Relaxed crystal structures

PbBi4Te7 (P-3m1), relaxed in r2SCAN+rVV10:
{"group": "P-3m1", "cell": {"a": 4.423, "c": 24.683}, "sites": [["Bi", "2d", "1/3", "2/3", 0.1616], ["Bi", "2d", "1/3", "2/3", 0.4179], ["Pb", "1a", 0, 0, 0], ["Te", "1b", 0, 0, 0.5], ["Te", "2c", 0, 0, 0.23], ["Te", "2d", "1/3", "2/3", 0.651], ["Te", "2d", "1/3", "2/3", 0.9207]]}

CaLa4Te7 (P-3m1), relaxed in r2SCAN+rVV10:
{"group": "P-3m1", "cell": {"a": 4.633, "c": 24.804}, "sites": [["La", "2d", "1/3", "2/3", 0.1552], ["La", "2d", "1/3", "2/3", 0.4167], ["Ca", "1a", 0, 0, 0], ["Te", "1b", 0, 0, 0.5], ["Te", "2c", 0, 0, 0.2188], ["Te", "2d", "1/3", "2/3", 0.647], ["Te", "2d", "1/3", "2/3", 0.9286]]}

Ca2LaPTe2 (P-3m1), relaxed in r2SCAN+rVV10:
{"group": "P-3m1", "cell": {"a": 4.407, "c": 21.733}, "sites": [["Te", "1a", 0, 0, 0], ["La", "2d", "1/3", "2/3", 0.0991], ["P", "2d", "1/3", "2/3", 0.8353], ["Ca", "2c", 0, 0, 0.2437], ["Te", "2d", "1/3", "2/3", 0.329], ["Ca", "2d", "1/3", "2/3", 0.5855], ["Te", "1b", 0, 0, 0.5]]}

Ca4La2SiTe5 (P-3m1), relaxed in r2SCAN+rVV10:
{"group": "P-3m1", "cell": {"a": 4.485, "c": 22.158}, "sites": [["Si", "1a", 0, 0, 0], ["La", "2d", "1/3", "2/3", 0.0753], ["Te", "2d", "1/3", "2/3", 0.8304], ["Ca", "2c", 0, 0, 0.252], ["Te", "2d", "1/3", "2/3", 0.3346], ["Ca", "2d", "1/3", "2/3", 0.5827], ["Te", "1b", 0, 0, 0.5]]}

Ba4La2SiTe5 (P-3m1), relaxed in r2SCAN+rVV10:
{"group": "P-3m1", "cell": {"a": 4.753, "c": 23.97}, "sites": [["Si", "1a", 0, 0, 0], ["La", "2d", "1/3", "2/3", 0.0662], ["Te", "2d", "1/3", "2/3", 0.8521], ["Ba", "2c", 0, 0, 0.2361], ["Te", "2d", "1/3", "2/3", 0.324], ["Ba", "2d", "1/3", "2/3", 0.588], ["Te", "1b", 0, 0, 0.5]]}

Ca4La2CTe5 (P-3m1), relaxed in r2SCAN+rVV10:
{"group": "P-3m1", "cell": {"a": 4.323, "c": 22.198}, "sites": [["C", "1a", 0, 0, 0], ["La", "2d", "1/3", "2/3", 0.0626], ["Te", "2d", "1/3", "2/3", 0.8396], ["Ca", "2c", 0, 0, 0.2452], ["Te", "2d", "1/3", "2/3", 0.3301], ["Ca", "2d", "1/3", "2/3", 0.585], ["Te", "1b", 0, 0, 0.5]]}

Ba4Ac2GeTe5 (P-3m1), relaxed in r2SCAN+rVV10:
{"group": "P-3m1", "cell": {"a": 4.827, "c": 24.164}, "sites": [["Ge", "1a", 0, 0, 0], ["Ac", "2d", "1/3", "2/3", 0.0694], ["Te", "2d", "1/3", "2/3", 0.8442], ["Ba", "2c", 0, 0, 0.2419], ["Te", "2d", "1/3", "2/3", 0.3279], ["Ba", "2d", "1/3", "2/3", 0.5861], ["Te", "1b", 0, 0, 0.5]]}

Ba4Ac2GeTe5 (P-3m1), relaxed in r2SCAN+rVV10:
{"group": "P-3m1", "cell": {"a": 4.787, "c": 24.544}, "sites": [["Ge", "1a", 0, 0, 0], ["Ac", "2d", "1/3", "2/3", 0.0688], ["Te", "2d", "1/3", "2/3", 0.8455], ["Ba", "2c", 0, 0, 0.242], ["Te", "2d", "1/3", "2/3", 0.6708], ["Ba", "2d", "1/3", "2/3", 0.4146], ["Te", "1b", 0, 0, 0.5]]}
